Relaxed point defects in Mg2SnGe5Se12 (P312)

Each is one defect in a periodic cell, named by the atoms that it adds and removes. Nearby atoms may have rearranged, and its site needn't be the most stable one. Unless it was free, the lattice is the bulk crystal's, which may come from another functional.

Mg in place of one Ge atom (Ge14Mg7Se36Sn3, charge -3, atomic moments summing to 0.6 μB), relaxed in r2SCAN+rVV10:
60
Lattice="9.7559 5.6326 0 0 11.2651 0 0 0 13.3419" pbc="T T T"
Ge 6.559 3.813 0.009
Ge 3.234 5.635 1.135
Ge 6.519 11.247 1.212
Se 8.734 7.452 1.42
Se 2.068 11.259 1.473
Se 8.619 15.028 1.508
Se 2.038 3.673 1.671
Se 5.532 5.518 1.684
Se 2.14 7.619 1.712
Se 5.311 9.303 1.712
Se 8.845 11.125 1.681
Se 5.411 13.293 1.671
Mg 9.728 5.639 3.119
Se 7.524 5.514 4.714
Se 1.209 9.399 4.738
Se 0.991 2.009 4.757
Se 4.409 11.189 4.847
Se 7.48 13.142 4.841
Se 4.42 3.847 4.908
Se 1.153 5.517 4.904
Se 4.209 7.549 4.898
Se 7.65 9.478 4.866
Ge 3.228 1.87 5.431
Ge 0.007 7.52 5.416
Ge 6.514 7.493 5.431
Sn 3.264 5.641 6.626
Sn 6.51 11.264 6.644
Mg 6.567 15.014 6.645
Mg 9.735 9.335 6.678
Mg 3.213 9.443 6.662
Sn 9.735 5.65 6.895
Ge 6.547 7.536 7.81
Ge 3.25 13.115 7.814
Ge 9.723 13.177 7.796
Se 2.124 3.849 8.39
Se 5.39 5.548 8.375
Se 2.257 7.489 8.384
Se 5.338 9.488 8.37
Se 8.639 11.15 8.358
Se 5.543 13.144 8.368
Se 8.717 7.644 8.626
Se 2.245 11.173 8.59
Se 8.5 14.996 8.572
Se 4.529 3.679 11.63
Se 0.957 5.565 11.61
Se 4.331 7.656 11.584
Se 4.225 11.234 11.608
Se 7.753 9.32 11.657
Se 7.586 13.309 11.669
Se 0.987 1.945 11.802
Se 1.106 9.451 11.802
Se 7.611 5.518 11.851
Ge 3.264 5.628 12.106
Ge 6.499 11.267 12.18
Ge 0.026 11.278 13.139
Mg 3.261 1.885 13.299
Ge 0.041 3.701 13.309
Mg 0.037 7.505 13.325
Mg 6.46 7.502 13.314
Ge 3.157 9.384 13.302

Mg in place of one Se atom (Ge15Mg7Se35Sn3, charge +2), loosely relaxed in r2SCAN+rVV10:
60
Lattice="9.7559 5.6326 0 0 11.2651 0 0 0 13.3419" pbc="T T T"
Ge 6.444 14.984 0.021
Ge 3.198 5.72 1.124
Ge 0.037 11.271 1.142
Se 1.865 3.76 1.492
Se 8.649 7.755 1.473
Se 5.508 5.534 1.649
Se 1.997 7.67 1.639
Se 5.201 9.314 1.651
Se 2.326 11.16 1.676
Ge 6.747 11.252 1.692
Se 5.358 13.31 1.654
Se 8.508 14.977 1.677
Mg 9.694 9.375 3.311
Se 4.342 3.959 4.843
Se 1.092 5.632 4.804
Se 0.971 1.905 4.894
Se 7.685 5.585 4.87
Se 4.185 7.543 4.859
Se 7.597 9.531 4.935
Se 1.071 9.578 4.907
Se 4.439 11.244 4.881
Se 7.388 13.217 4.888
Ge 3.272 1.952 5.427
Ge 6.47 7.507 5.446
Ge 9.668 13.219 5.424
Mg 3.241 9.435 6.618
Mg 6.476 3.833 6.658
Sn 9.663 5.61 6.75
Sn 3.311 5.676 6.68
Mg 9.734 9.435 6.739
Sn 6.434 11.431 6.749
Ge 3.223 1.959 7.799
Ge 6.493 7.602 7.818
Ge 9.732 13.175 7.796
Se 2.102 3.937 8.401
Se 5.366 5.621 8.431
Se 2.259 7.51 8.371
Se 8.765 7.519 8.439
Se 5.332 9.565 8.41
Se 2.096 11.234 8.378
Se 8.557 11.231 8.417
Se 5.477 13.229 8.479
Se 8.581 15.119 8.476
Se 1.182 1.9 11.454
Se 0.905 5.582 11.547
Se 1.335 9.382 11.542
Se 4.472 3.645 11.624
Se 7.391 5.567 11.629
Se 4.242 7.676 11.55
Se 7.718 9.346 11.646
Se 4.376 11.127 11.701
Se 7.532 13.314 11.732
Ge 3.237 5.609 12.086
Ge 9.697 16.848 12.101
Ge 6.593 11.279 12.593
Ge 0.133 3.57 12.819
Mg 0.062 7.71 13.126
Mg 6.374 7.531 13.261
Ge 3.309 9.435 13.312
Mg 3.329 13.035 13.293

Mg in place of one Se atom (Ge15Mg7Se35Sn3, charge +4), loosely relaxed in r2SCAN+rVV10:
60
Lattice="9.7559 5.6326 0 0 11.2651 0 0 0 13.3419" pbc="T T T"
Mg 3.24 1.945 0.014
Ge 3.064 9.275 0.156
Ge 5.816 11.364 0.914
Ge 3.173 5.731 1.15
Ge 9.739 5.684 1.131
Se 1.847 3.781 1.519
Se 8.644 7.821 1.452
Se 8.445 15.029 1.649
Se 5.478 5.588 1.712
Se 1.873 7.628 1.709
Se 5.102 9.283 1.739
Se 2.27 11.176 1.698
Se 5.309 13.479 1.727
Mg 0.012 3.638 3.452
Se 1.052 1.783 4.902
Se 4.391 3.906 4.889
Se 7.74 5.533 4.911
Se 1.166 5.573 4.854
Se 4.221 7.481 4.91
Se 1.121 9.507 4.941
Se 7.612 9.493 4.911
Se 4.492 11.177 4.919
Se 7.442 13.148 4.902
Ge 6.517 7.457 5.47
Ge 3.338 13.155 5.467
Ge 9.716 13.155 5.462
Sn 3.366 5.615 6.735
Mg 3.287 9.385 6.666
Mg 6.527 15.032 6.688
Mg 0.022 3.739 6.76
Sn 6.482 11.387 6.771
Sn 9.724 16.8 6.784
Ge 3.264 1.904 7.836
Ge 0.038 7.488 7.831
Ge 6.546 7.556 7.843
Se 2.144 3.884 8.436
Se 2.316 7.454 8.42
Se 8.825 7.456 8.445
Se 2.146 11.183 8.429
Se 8.607 11.176 8.427
Se 5.429 5.573 8.467
Se 5.389 9.518 8.451
Se 5.519 13.176 8.507
Se 8.638 15.061 8.514
Se 1.21 1.936 11.443
Se 0.891 5.618 11.534
Se 7.767 9.278 11.533
Se 1.332 9.424 11.54
Se 4.466 3.735 11.622
Se 7.393 5.643 11.594
Se 7.576 13.476 11.587
Se 4.181 7.786 11.658
Se 4.441 11.224 11.955
Ge 9.709 5.635 12.084
Ge 3.206 5.677 12.104
Ge 6.855 11.336 12.13
Ge 0.175 3.598 12.827
Mg 0.028 7.759 13.082
Ge 6.423 3.897 13.321
Mg 6.357 7.562 13.282

Mg in place of one Se atom (Ge15Mg7Se35Sn3, charge +3, atomic moments summing to 0.6 μB), loosely relaxed in r2SCAN+rVV10:
60
Lattice="9.7559 5.6326 0 0 11.2651 0 0 0 13.3419" pbc="T T T"
Ge 6.455 3.789 0.024
Ge 3.204 5.732 1.122
Ge 0.027 0.016 1.151
Se 1.876 3.763 1.485
Se 8.655 7.769 1.484
Ge 6.528 11.29 1.631
Se 5.509 5.56 1.673
Se 1.986 7.665 1.65
Se 5.147 9.288 1.691
Se 2.317 11.169 1.686
Se 5.299 13.366 1.659
Se 8.498 14.983 1.676
Mg 9.742 9.328 3.359
Se 4.346 3.949 4.846
Se 1.114 5.619 4.812
Se 0.988 1.864 4.903
Se 7.696 5.573 4.876
Se 4.178 7.522 4.867
Se 7.577 9.529 4.879
Se 1.073 9.562 4.913
Se 4.444 11.232 4.889
Se 7.398 13.193 4.872
Ge 3.284 1.942 5.436
Ge 6.471 7.497 5.427
Ge 9.674 13.201 5.423
Mg 3.243 9.419 6.625
Mg 6.477 3.818 6.652
Sn 3.319 5.661 6.691
Mg 9.742 9.423 6.729
Sn 6.44 11.422 6.744
Sn 9.667 5.588 6.762
Ge 3.227 1.947 7.808
Ge 6.501 7.596 7.806
Ge 9.738 13.16 7.794
Se 2.105 3.926 8.404
Se 5.384 5.614 8.431
Se 2.263 7.495 8.376
Se 8.772 7.513 8.429
Se 5.339 9.554 8.402
Se 2.101 11.222 8.387
Se 8.562 11.212 8.403
Se 5.484 13.22 8.475
Se 8.58 15.1 8.478
Se 1.179 1.918 11.436
Se 0.92 5.586 11.537
Se 1.34 9.403 11.535
Se 4.49 3.661 11.631
Se 7.402 5.58 11.625
Se 4.25 7.706 11.574
Se 7.738 9.361 11.67
Se 4.388 11.123 11.72
Se 7.538 13.349 11.732
Ge 3.247 5.628 12.074
Ge 9.706 5.603 12.106
Ge 6.628 11.306 12.504
Ge 0.173 3.584 12.839
Mg 0.087 7.72 13.116
Mg 6.385 7.534 13.28
Ge 3.26 9.433 13.328
Mg 3.281 13.043 13.264

Mg in place of one Se atom (Ge15Mg7Se35Sn3, charge +1, atomic moments summing to 0.7 μB), loosely relaxed in r2SCAN+rVV10:
60
Lattice="9.7559 5.6326 0 0 11.2651 0 0 0 13.3419" pbc="T T T"
Ge 6.445 14.978 0.033
Ge 3.218 5.697 1.149
Ge 0.009 0.008 1.19
Se 2.001 3.722 1.604
Se 5.536 5.559 1.648
Se 2.007 7.654 1.629
Se 8.542 7.653 1.637
Se 5.205 9.337 1.62
Ge 6.778 11.242 1.58
Se 5.379 13.29 1.64
Se 8.534 14.911 1.645
Se 2.31 11.169 1.693
Mg 9.728 9.353 3.242
Se 1.093 5.611 4.82
Se 0.979 1.9 4.909
Se 4.365 3.937 4.85
Se 7.687 5.564 4.88
Se 4.198 7.538 4.851
Se 7.621 9.521 4.929
Se 1.077 9.559 4.902
Se 4.441 11.226 4.866
Se 7.401 13.203 4.882
Ge 3.283 1.934 5.429
Ge 6.484 7.498 5.44
Ge 9.677 13.204 5.434
Mg 3.243 9.428 6.614
Mg 6.484 3.814 6.667
Sn 9.676 5.601 6.75
Sn 3.32 5.664 6.671
Mg 9.743 9.425 6.739
Sn 6.445 11.408 6.73
Ge 3.232 1.944 7.802
Ge 6.5 7.587 7.814
Ge 9.74 13.167 7.807
Se 2.113 3.924 8.405
Se 5.372 5.609 8.434
Se 2.272 7.502 8.366
Se 8.771 7.507 8.445
Se 5.335 9.551 8.396
Se 2.103 11.222 8.38
Se 8.563 11.223 8.421
Se 5.488 13.208 8.476
Se 8.588 15.11 8.485
Se 1.121 1.996 11.525
Se 0.926 5.67 11.49
Se 7.612 9.32 11.525
Se 1.306 9.437 11.539
Se 4.475 3.676 11.63
Se 7.409 5.564 11.641
Se 4.254 7.692 11.571
Se 4.299 11.201 11.706
Se 7.525 13.312 11.705
Ge 3.22 5.631 12.108
Ge 9.703 5.654 12.148
Ge 6.56 11.254 12.487
Ge 0 3.714 12.891
Mg 0.08 7.704 13.086
Mg 6.402 7.547 13.244
Ge 3.288 9.461 13.285
Mg 3.275 13.101 13.316

Sn in place of one Mg atom (Ge15Mg5Se36Sn4, charge +2), relaxed in r2SCAN+rVV10:
60
Lattice="9.7559 5.6326 0 0 11.2651 0 0 0 13.3419" pbc="T T T"
Mg 6.503 7.492 0.011
Ge 3.236 9.281 0.013
Sn 3.25 13.131 0
Ge 3.289 5.637 1.188
Ge 9.735 5.661 1.181
Ge 6.498 11.228 1.186
Se 2.008 3.685 1.71
Se 5.597 5.474 1.701
Se 2.146 7.644 1.705
Se 8.66 7.696 1.695
Se 5.234 9.299 1.691
Se 2.315 11.136 1.712
Se 8.808 11.144 1.717
Se 5.416 13.285 1.709
Se 8.536 14.955 1.697
Se 0.975 1.887 4.897
Se 4.383 3.867 4.919
Se 1.18 5.557 4.881
Se 7.683 5.563 4.905
Se 4.237 7.51 4.906
Se 1.142 9.511 4.902
Se 7.634 9.496 4.928
Se 4.429 11.185 4.897
Se 7.473 13.153 4.876
Ge 0.003 7.517 5.451
Ge 6.51 7.508 5.517
Ge 3.254 13.139 5.486
Sn 0.008 0.014 6.669
Mg 0.016 3.764 6.672
Sn 3.256 5.642 6.669
Mg 3.27 9.39 6.674
Sn 6.507 11.278 6.667
Mg 6.517 15.026 6.67
Ge 0.009 7.526 7.825
Ge 3.264 1.9 7.853
Ge 6.522 7.525 7.89
Se 2.121 3.873 8.445
Se 5.36 5.548 8.444
Se 2.287 7.479 8.427
Se 2.113 11.191 8.426
Se 8.61 11.192 8.419
Se 5.549 13.117 8.432
Se 8.635 15.13 8.435
Se 8.812 7.483 8.456
Se 5.374 9.503 8.46
Se 1.053 2.041 11.628
Se 4.503 3.665 11.626
Se 0.914 5.531 11.644
Se 7.459 5.566 11.623
Se 4.313 7.65 11.638
Se 1.294 9.287 11.633
Se 7.733 9.302 11.625
Se 4.205 11.192 11.62
Se 7.567 13.335 11.639
Ge 0.01 11.211 12.145
Ge 6.528 11.275 12.145
Ge 3.216 5.618 12.151
Ge 6.588 3.806 13.322
Mg 0.004 7.502 13.327
Ge 9.661 9.424 13.336

Sn in place of one Mg atom (Ge15Mg5Se36Sn4, charge -2, atomic moments summing to 1.4 μB), loosely relaxed in r2SCAN+rVV10:
60
Lattice="9.7559 5.6326 0 0 11.2651 0 0 0 13.3419" pbc="T T T"
Ge 6.604 3.815 0.001
Mg 6.542 7.518 0.032
Ge 9.671 9.441 0.004
Ge 3.31 5.619 1.183
Ge 9.724 5.686 1.2
Ge 6.501 11.246 1.181
Se 2.13 7.59 1.711
Se 5.345 9.291 1.748
Se 8.64 14.921 1.714
Se 2.143 3.681 1.836
Se 5.592 5.599 1.753
Se 8.562 7.603 1.819
Se 2.275 11.23 1.771
Se 8.772 11.287 1.773
Se 5.347 13.238 1.752
Se 0.965 1.888 4.899
Se 4.399 3.855 4.924
Se 1.166 5.546 4.891
Se 7.667 5.537 4.91
Se 4.228 7.511 4.892
Se 1.133 9.489 4.903
Se 7.639 9.487 4.911
Se 4.418 11.179 4.903
Se 7.467 13.151 4.894
Ge 6.506 7.5 5.491
Ge 3.246 13.137 5.485
Ge 9.75 13.138 5.473
Mg 0.005 3.755 6.669
Sn 3.255 5.638 6.659
Sn 9.752 5.634 6.668
Mg 3.26 9.385 6.663
Sn 6.506 11.263 6.669
Mg 6.514 15.014 6.678
Ge 0.005 7.52 7.847
Ge 3.25 1.888 7.853
Ge 6.506 7.518 7.865
Se 2.104 3.866 8.429
Se 5.362 5.536 8.432
Se 2.291 7.489 8.416
Se 8.787 7.485 8.445
Se 5.352 9.489 8.44
Se 2.108 11.168 8.419
Se 8.614 11.175 8.429
Se 5.534 13.111 8.435
Se 8.613 15.122 8.441
Se 1.151 1.928 11.498
Se 0.956 5.681 11.538
Se 4.42 3.673 11.569
Se 7.495 5.635 11.63
Se 4.412 7.577 11.617
Se 1.187 9.254 11.586
Se 7.635 9.296 11.565
Se 4.218 11.286 11.583
Se 7.632 13.267 11.589
Ge 3.201 5.633 12.141
Ge 6.519 11.279 12.148
Ge 0.043 11.225 12.158
Sn 3.224 1.897 13.339
Mg 0.017 7.485 13.309
Ge 3.254 9.274 13.339

Sn in place of one Mg atom (Ge15Mg5Se36Sn4, charge -4), relaxed in r2SCAN+rVV10:
60
Lattice="9.7559 5.6326 0 0 11.2651 0 0 0 13.3419" pbc="T T T"
Ge 6.569 3.808 0.017
Mg 6.506 7.508 0.036
Ge 3.244 9.294 0.049
Ge 3.325 5.647 1.196
Ge 9.752 5.669 1.199
Ge 6.509 11.235 1.182
Se 2.062 7.561 1.741
Se 8.794 11.27 1.744
Se 2.153 3.688 1.798
Se 5.564 5.692 1.844
Se 8.57 7.606 1.771
Se 5.413 9.264 1.777
Se 2.273 11.318 1.842
Se 5.327 13.18 1.82
Se 8.691 14.92 1.752
Se 0.975 1.912 4.893
Se 4.413 3.84 4.911
Se 1.14 5.53 4.876
Se 7.64 5.53 4.885
Se 4.223 7.556 4.901
Se 1.17 9.465 4.894
Se 7.667 9.454 4.894
Se 4.384 11.155 4.897
Se 7.482 13.172 4.873
Ge 0.002 7.506 5.466
Ge 6.501 7.498 5.482
Ge 3.254 13.132 5.481
Sn 3.242 5.646 6.657
Sn 9.746 5.635 6.654
Mg 3.256 9.39 6.692
Mg 9.75 9.384 6.675
Sn 6.51 11.262 6.657
Mg 6.51 15.013 6.681
Ge 0.002 7.521 7.843
Ge 3.254 1.897 7.851
Ge 6.504 7.514 7.857
Se 2.077 3.852 8.422
Se 5.363 5.539 8.438
Se 2.274 7.504 8.448
Se 2.116 11.186 8.428
Se 8.634 11.176 8.432
Se 8.603 15.111 8.44
Se 8.775 7.5 8.459
Se 5.356 9.476 8.457
Se 5.528 13.131 8.451
Se 1.154 1.911 11.504
Se 4.355 3.641 11.48
Se 1.147 9.253 11.546
Se 7.685 13.226 11.52
Se 0.96 5.677 11.575
Se 7.482 5.707 11.623
Se 4.401 7.573 11.609
Se 7.639 9.283 11.569
Se 4.264 11.272 11.554
Ge 3.225 5.613 12.15
Ge 6.552 11.296 12.138
Ge 0.012 11.215 12.152
Ge 9.693 9.424 13.315
Sn 3.26 13.138 13.324
Mg 9.749 13.146 13.297

Sn in place of one Mg atom (Ge15Mg5Se36Sn4, charge +1, atomic moments summing to 0.7 μB), loosely relaxed in r2SCAN+rVV10:
60
Lattice="9.7559 5.6326 0 0 11.2651 0 0 0 13.3419" pbc="T T T"
Sn 3.218 1.871 0.001
Mg 6.514 7.501 0.018
Ge 3.243 9.294 0.005
Ge 3.278 5.627 1.188
Ge 9.734 5.652 1.183
Ge 6.506 11.24 1.186
Se 5.591 5.487 1.699
Se 2.15 7.646 1.697
Se 8.646 7.666 1.721
Se 5.261 9.308 1.697
Se 2.296 11.104 1.745
Se 8.812 11.166 1.72
Se 5.427 13.292 1.725
Se 8.539 14.937 1.691
Se 1.995 3.713 1.773
Se 0.972 1.89 4.896
Se 4.387 3.867 4.922
Se 1.18 5.556 4.884
Se 7.683 5.56 4.906
Se 4.238 7.517 4.899
Se 1.136 9.504 4.908
Se 7.64 9.503 4.92
Se 4.429 11.186 4.902
Se 7.475 13.154 4.891
Ge 0.003 7.512 5.467
Ge 6.513 7.513 5.503
Ge 3.251 13.141 5.485
Sn 0.007 0.012 6.669
Mg 0.017 3.765 6.67
Sn 3.258 5.648 6.665
Mg 3.27 9.392 6.672
Sn 6.511 11.276 6.67
Mg 6.521 15.027 6.674
Ge 0.014 7.53 7.838
Ge 3.264 1.899 7.852
Ge 6.516 7.526 7.874
Se 2.122 3.874 8.438
Se 5.362 5.548 8.435
Se 2.296 7.485 8.429
Se 8.803 7.484 8.446
Se 2.114 11.188 8.424
Se 8.617 11.192 8.423
Se 5.549 13.117 8.435
Se 8.633 15.134 8.44
Se 5.372 9.502 8.452
Se 1.02 2.029 11.562
Se 4.522 3.685 11.607
Se 0.937 5.559 11.617
Se 7.453 5.567 11.64
Se 4.338 7.645 11.637
Se 1.273 9.279 11.628
Se 7.73 9.298 11.619
Se 4.204 11.173 11.594
Se 7.564 13.315 11.649
Ge 3.224 5.622 12.149
Ge 0.012 11.219 12.145
Ge 6.514 11.26 12.147
Ge 6.57 3.794 13.327
Mg 0.01 7.489 13.321
Ge 9.676 9.418 13.339

Sn in place of one Mg atom (Ge15Mg5Se36Sn4, charge -1, atomic moments summing to 2 μB), relaxed in r2SCAN+rVV10:
60
Lattice="9.7559 5.6326 0 0 11.2651 0 0 0 13.3419" pbc="T T T"
Mg 6.499 7.507 0.021
Ge 3.239 9.289 0.021
Ge 3.298 5.648 1.181
Ge 9.741 5.671 1.19
Ge 6.501 11.232 1.184
Se 2.101 7.606 1.724
Se 8.601 7.649 1.732
Se 5.334 9.28 1.744
Se 8.798 11.221 1.732
Se 8.62 14.939 1.729
Se 2.091 3.687 1.755
Se 5.577 5.581 1.75
Se 2.29 11.226 1.778
Se 5.37 13.236 1.753
Se 0.969 1.883 4.899
Se 4.387 3.855 4.922
Se 1.169 5.546 4.891
Se 7.675 5.55 4.902
Se 4.229 7.517 4.905
Se 1.148 9.496 4.906
Se 7.64 9.493 4.922
Se 4.419 11.171 4.899
Se 7.475 13.148 4.89
Ge 0.003 7.51 5.466
Ge 6.507 7.505 5.498
Ge 3.25 13.13 5.485
Sn 0.002 0.001 6.666
Mg 0.012 3.754 6.669
Sn 3.254 5.639 6.665
Mg 3.267 9.385 6.675
Sn 6.501 11.268 6.667
Mg 6.517 15.018 6.672
Ge 0.008 7.522 7.838
Ge 3.261 1.891 7.853
Ge 6.511 7.516 7.87
Se 2.113 3.863 8.434
Se 5.361 5.536 8.432
Se 2.288 7.478 8.429
Se 8.797 7.478 8.442
Se 2.111 11.179 8.422
Se 8.612 11.18 8.415
Se 5.546 13.115 8.436
Se 8.62 15.123 8.435
Se 5.366 9.491 8.45
Se 1.105 1.978 11.567
Se 4.426 3.652 11.57
Se 0.934 5.623 11.608
Se 7.476 5.651 11.623
Se 4.368 7.602 11.611
Se 1.205 9.268 11.594
Se 7.676 9.293 11.601
Se 4.233 11.257 11.58
Se 7.635 13.274 11.587
Ge 3.218 5.621 12.145
Ge 6.534 11.287 12.147
Ge 0.015 11.217 12.154
Ge 6.589 3.813 13.333
Mg 0.001 7.513 13.32
Ge 9.669 9.431 13.329
Sn 3.25 13.134 13.338

Sn in place of one Mg atom (Ge15Mg5Se36Sn4, charge -3, atomic moments summing to 0.7 μB), relaxed in r2SCAN+rVV10:
60
Lattice="9.7559 5.6326 0 0 11.2651 0 0 0 13.3419" pbc="T T T"
Ge 6.575 3.812 0.018
Mg 6.523 7.485 0.049
Ge 3.258 9.285 0.034
Ge 0.009 0.027 1.204
Ge 3.325 5.647 1.195
Ge 6.502 11.247 1.174
Se 2.083 7.593 1.706
Se 5.389 9.274 1.742
Se 8.79 11.265 1.735
Se 2.11 3.701 1.784
Se 8.609 7.618 1.773
Se 2.301 11.262 1.804
Se 5.331 13.193 1.816
Se 8.687 14.923 1.758
Se 5.561 5.684 1.85
Se 0.969 1.89 4.885
Se 4.401 3.843 4.908
Se 1.147 5.536 4.871
Se 7.65 5.534 4.893
Se 4.219 7.541 4.91
Se 1.153 9.473 4.908
Se 7.647 9.469 4.895
Se 4.391 11.162 4.906
Se 7.471 13.155 4.877
Ge 6.5 7.498 5.487
Ge 3.246 13.133 5.483
Ge 9.75 13.134 5.465
Sn 3.238 5.64 6.657
Sn 9.745 5.635 6.66
Mg 3.255 9.389 6.695
Mg 9.752 9.38 6.659
Sn 6.499 11.261 6.661
Mg 6.509 15.013 6.677
Ge 0.003 7.517 7.841
Ge 3.249 1.891 7.853
Ge 6.503 7.513 7.862
Se 2.079 3.852 8.416
Se 5.354 5.537 8.435
Se 2.277 7.494 8.446
Se 8.779 7.492 8.448
Se 2.101 11.185 8.436
Se 8.621 11.172 8.416
Se 5.528 13.125 8.446
Se 8.61 15.114 8.439
Se 5.356 9.478 8.46
Se 1.135 1.954 11.53
Se 4.367 3.643 11.478
Se 7.672 13.231 11.509
Se 0.954 5.67 11.598
Se 7.496 5.706 11.613
Se 4.401 7.568 11.62
Se 1.192 9.277 11.574
Se 7.661 9.282 11.602
Se 4.254 11.235 11.572
Ge 6.555 11.299 12.132
Ge 3.225 5.603 12.153
Ge 0.019 11.234 12.163
Sn 3.267 1.885 13.321
Ge 9.692 9.439 13.323
Mg 9.738 13.161 13.292

Sn in place of one Ge atom (Ge14Mg6Se36Sn4, charge +2), loosely relaxed in r2SCAN+rVV10:
60
Lattice="9.7559 5.6326 0 0 11.2651 0 0 0 13.3419" pbc="T T T"
Mg 3.278 12.886 0.175
Ge 9.493 9.309 0.291
Ge 3.123 5.449 1.156
Ge 6.51 11.32 1.249
Se 8.675 15.223 1.23
Se 5.454 5.397 1.559
Se 2.042 7.499 1.554
Se 3.041 10.607 1.742
Se 8.815 11.307 1.73
Se 5.469 13.37 1.732
Se 1.904 3.513 1.775
Se 8.074 7.913 1.829
Se 5.323 9.367 1.94
Sn 0.149 0.413 2.713
Se 7.861 5.702 4.818
Se 4.334 7.628 4.836
Se 4.498 3.996 4.889
Se 1.264 5.671 4.878
Se 1.222 9.623 4.909
Se 7.757 9.671 4.932
Se 4.519 11.309 4.874
Se 7.552 13.281 4.867
Se 1.072 2.054 5.002
Ge 0.068 7.613 5.443
Ge 6.621 7.661 5.408
Ge 3.4 2.005 5.48
Sn 3.349 5.766 6.631
Mg 0.066 3.941 6.749
Mg 3.404 9.506 6.654
Sn 6.604 11.377 6.685
Mg 6.581 15.052 6.693
Sn 0.139 0.11 6.777
Ge 3.343 2.018 7.85
Ge 0.102 7.645 7.815
Ge 6.619 7.604 7.791
Se 2.208 3.997 8.427
Se 5.455 5.64 8.377
Se 2.382 7.605 8.387
Se 5.477 9.569 8.417
Se 2.246 11.28 8.445
Se 5.619 13.19 8.441
Se 8.686 15.237 8.42
Se 8.88 7.594 8.451
Se 8.689 11.339 8.465
Se 1.059 9.205 11.532
Se 4.28 3.446 11.591
Se 0.788 5.198 11.613
Se 7.269 5.418 11.569
Se 4.145 7.498 11.577
Se 4.11 11.006 11.615
Se 7.426 13.188 11.596
Se 7.668 9.203 11.747
Ge 3.053 5.404 12.125
Ge 6.387 11.129 12.222
Se 0.787 1.566 12.394
Ge 9.365 16.423 12.597
Ge 6.241 3.636 13.121
Ge 2.961 9.117 13.064
Mg 9.679 12.927 13.132
Mg 6.321 7.361 13.228

Sn in place of one Ge atom (Ge14Mg6Se36Sn4, charge -2), loosely relaxed in r2SCAN+rVV10:
60
Lattice="9.7559 5.6326 0 0 11.2651 0 0 0 13.3419" pbc="T T T"
Ge 6.516 3.774 -0.001
Ge 6.514 11.261 1.108
Ge 3.242 5.641 1.16
Se 8.54 7.728 1.567
Se 5.316 9.296 1.643
Se 2.48 11.233 1.636
Se 8.831 11.183 1.625
Se 5.358 13.278 1.596
Se 8.477 14.818 1.637
Se 2.017 3.683 1.652
Se 5.549 5.518 1.68
Se 2.152 7.659 1.707
Sn 0.017 0.013 2.675
Se 0.987 1.998 4.842
Se 7.519 5.522 4.819
Se 1.258 9.364 4.85
Se 4.402 3.859 4.941
Se 1.158 5.505 4.931
Se 4.206 7.543 4.941
Se 7.648 9.493 4.897
Se 4.418 11.18 4.878
Se 7.483 13.159 4.882
Ge 0.001 7.481 5.48
Ge 6.501 7.524 5.491
Ge 3.255 13.131 5.476
Sn 3.253 5.639 6.695
Mg 3.271 9.408 6.729
Mg 9.741 9.378 6.725
Sn 6.503 11.279 6.676
Mg 6.515 15.002 6.705
Sn 9.744 16.882 6.679
Ge 3.25 13.125 7.849
Ge 6.538 7.536 7.858
Ge 9.741 13.16 7.851
Se 5.376 5.562 8.443
Se 8.616 11.172 8.434
Se 5.529 13.13 8.448
Se 2.13 3.842 8.462
Se 2.264 7.478 8.463
Se 8.792 7.512 8.491
Se 5.373 9.493 8.456
Se 2.139 11.165 8.469
Se 8.565 15.083 8.48
Se 4.524 3.695 11.618
Se 0.951 5.58 11.607
Se 4.292 7.677 11.614
Se 7.753 9.293 11.582
Se 4.194 11.191 11.578
Se 7.558 13.299 11.599
Se 1.003 1.971 11.75
Se 7.571 5.502 11.823
Se 1.177 9.424 11.816
Ge 3.247 5.63 12.129
Ge 6.495 11.243 12.073
Ge 0.017 0.033 12.924
Mg 3.241 1.892 13.243
Ge 0.013 3.739 13.278
Mg 0.019 7.517 13.301
Mg 6.458 7.479 13.263
Ge 3.208 9.388 13.326

Sn in place of one Ge atom (Ge14Mg6Se36Sn4, charge +1, atomic moments summing to 0.7 μB), loosely relaxed in r2SCAN+rVV10:
60
Lattice="9.7559 5.6326 0 0 11.2651 0 0 0 13.3419" pbc="T T T"
Mg 3.307 12.875 0.195
Ge 9.435 9.402 0.366
Ge 3.167 5.428 1.145
Se 8.724 15.181 1.217
Ge 6.499 11.314 1.267
Se 5.509 5.393 1.528
Se 2.074 7.471 1.558
Se 5.453 13.364 1.737
Se 2.001 3.513 1.832
Se 3.025 10.593 1.75
Se 8.773 11.405 1.821
Se 7.93 7.931 1.918
Se 5.367 9.32 1.956
Sn 0.265 0.539 2.283
Se 4.489 4.003 4.89
Se 1.256 5.681 4.881
Se 7.81 5.692 4.886
Se 4.331 7.644 4.857
Se 1.215 9.637 4.896
Se 4.514 11.326 4.878
Se 7.553 13.296 4.887
Se 1.052 2.045 4.959
Se 7.743 9.664 4.956
Ge 3.369 2.018 5.466
Ge 0.076 7.635 5.451
Ge 6.609 7.652 5.462
Sn 3.35 5.777 6.629
Mg 3.371 9.522 6.643
Sn 0.107 0.124 6.727
Mg 0.072 3.928 6.73
Mg 6.6 3.86 6.672
Sn 6.604 11.395 6.69
Ge 3.337 2.027 7.832
Ge 6.598 7.642 7.836
Ge 0.099 7.653 7.82
Se 2.208 4.006 8.416
Se 5.441 5.664 8.404
Se 2.382 7.609 8.384
Se 5.443 9.61 8.43
Se 2.217 11.303 8.43
Se 5.615 13.227 8.423
Se 8.7 15.246 8.434
Se 8.873 7.598 8.46
Se 8.691 11.34 8.461
Se 7.281 5.378 11.53
Se 1.1 9.095 11.482
Se 4.265 3.436 11.582
Se 0.809 5.262 11.561
Se 4.201 7.481 11.573
Se 4.089 11.017 11.631
Se 7.428 13.158 11.611
Se 7.623 9.199 11.706
Ge 3.049 5.409 12.116
Ge 6.371 11.104 12.237
Ge 9.378 16.276 12.516
Se 0.761 1.416 12.696
Ge 6.226 3.614 13.109
Ge 2.991 9.097 13.055
Mg 9.708 12.876 13.143
Mg 6.375 7.348 13.195
